Relaxed structures from a DFT study of one O2 molecule on free-standing pristine graphene

They can include metastable forms, forms that only their symmetry keeps from distorting, and reference structures, such as a clean host or a free molecule. Many lattices were held, and may come from another functional. Learned potentials proposed many of the starting structures, and made any amorphous part.

A sheet (72 C and 2 O atoms, net moment 2 μB), relaxed in r2SCAN+rVV10:
74
Lattice="14.7365 0 0 -7.3683 12.7622 0 0 0 14" pbc="T T F"
C 1.232 0.715 5.461
C 3.688 0.715 5.469
C 6.144 0.715 5.471
C 8.601 0.715 5.469
C 11.057 0.715 5.461
C 13.513 0.715 5.453
C 0.004 1.424 5.454
C 2.46 1.424 5.465
C 4.916 1.424 5.471
C 7.372 1.424 5.471
C 9.828 1.424 5.465
C 12.285 1.424 5.454
C 0.004 2.842 5.455
C 2.46 2.842 5.465
C 4.917 2.842 5.471
C 7.373 2.842 5.471
C 9.829 2.842 5.465
C 12.285 2.842 5.454
C -1.224 3.551 5.455
C 1.232 3.551 5.462
C 3.688 3.551 5.469
C 6.144 3.551 5.472
C 8.601 3.551 5.469
C 11.057 3.551 5.462
C -1.224 4.969 5.462
C 1.232 4.969 5.466
C 3.689 4.969 5.47
C 6.145 4.969 5.472
C 8.601 4.969 5.47
C 11.057 4.969 5.466
C -2.452 5.678 5.466
C 0.004 5.678 5.466
C 2.46 5.678 5.469
C 4.916 5.678 5.472
C 7.372 5.678 5.472
C 9.829 5.678 5.47
C -2.452 7.096 5.47
C 0.004 7.096 5.469
C 2.46 7.096 5.471
C 4.917 7.096 5.472
C 7.373 7.096 5.472
C 9.829 7.096 5.471
C -3.68 7.805 5.471
C -1.224 7.805 5.47
C 1.232 7.805 5.471
C 3.688 7.805 5.471
C 6.144 7.805 5.471
C 8.6 7.805 5.472
C -3.68 9.223 5.472
C -1.224 9.223 5.472
C 1.232 9.223 5.471
C 3.688 9.223 5.47
C 6.145 9.223 5.469
C 8.601 9.223 5.471
C -4.908 9.932 5.471
C -2.452 9.932 5.472
C 0.004 9.932 5.472
C 2.46 9.932 5.47
C 4.916 9.932 5.468
C 7.372 9.932 5.469
C -4.908 11.35 5.469
C -2.452 11.35 5.472
C 0.004 11.35 5.471
C 2.46 11.35 5.468
C 4.916 11.35 5.464
C 7.372 11.35 5.465
C -6.136 12.059 5.465
C -3.68 12.059 5.47
C -1.224 12.059 5.472
C 1.232 12.059 5.47
C 3.688 12.059 5.464
C 6.144 12.059 5.46
O 13.759 1.58 8.526
O -1.535 2.67 8.547

A sheet (72 C and 2 O atoms), relaxed in r2SCAN+rVV10:
74
Lattice="14.7365 0 0 -7.3683 12.7622 0 0 0 14" pbc="T T F"
O 0.632 1.053 5.199
C 1.35 0.639 6.105
C 2.497 1.43 6.619
C -6.13 12.012 6.619
C 3.702 0.714 6.723
C -4.907 11.326 6.723
C -3.67 12.045 6.706
C -2.457 11.345 6.817
C 6.147 0.706 6.912
C 4.922 1.418 6.87
C 2.45 2.808 6.889
C 4.911 2.832 6.928
C -3.679 9.213 6.912
C -1.228 9.215 6.935
C 8.599 9.22 6.928
C -4.907 9.917 6.87
C -2.455 9.921 6.883
C 0.003 9.924 6.94
C 0.002 11.345 6.935
C 7.389 11.364 6.889
C -1.223 12.055 6.883
C 8.594 0.709 7.019
C 7.371 1.418 6.984
C 7.368 2.836 7.012
C 3.677 3.531 6.956
C 6.14 3.546 6.987
C 1.22 4.949 7.046
C 3.681 4.955 7.006
C 6.138 4.96 7.019
C 2.451 5.665 6.996
C 4.906 5.667 7.014
C 7.368 5.672 7.037
C -2.457 7.092 7.019
C 0.001 7.091 7.016
C 2.455 7.082 6.988
C 4.911 7.091 7.01
C 7.37 7.093 7.019
C 9.824 7.09 7.012
C -3.683 7.797 6.984
C -1.228 7.799 6.991
C 1.226 7.796 6.984
C 3.686 7.798 6.993
C 6.141 7.807 7.014
C 8.595 7.799 6.987
C 1.228 9.217 6.966
C 3.69 9.222 6.989
C 6.146 9.225 7.007
C 2.458 9.929 6.984
C 4.916 9.935 6.996
C 7.377 9.94 6.956
C 2.456 11.343 7.016
C 4.92 11.358 7.046
C 1.228 12.053 6.991
C 11.043 0.709 7.133
C 9.818 1.421 7.091
C 9.819 2.835 7.12
C 1.207 3.525 7.113
C 8.595 3.544 7.069
C -1.233 4.972 7.133
C 8.594 4.965 7.064
C 11.051 4.968 7.12
C -2.461 5.676 7.091
C -0.003 5.669 7.075
C 9.824 5.674 7.069
C 3.685 12.057 7.075
C 6.147 12.081 7.113
C 11.054 3.544 7.186
C 12.263 1.413 7.279
C 12.267 2.844 7.296
C -1.233 3.563 7.278
C 13.468 0.697 7.382
C -0.01 2.877 7.382
C -0.121 1.488 7.895
O 0.597 1.073 8.801
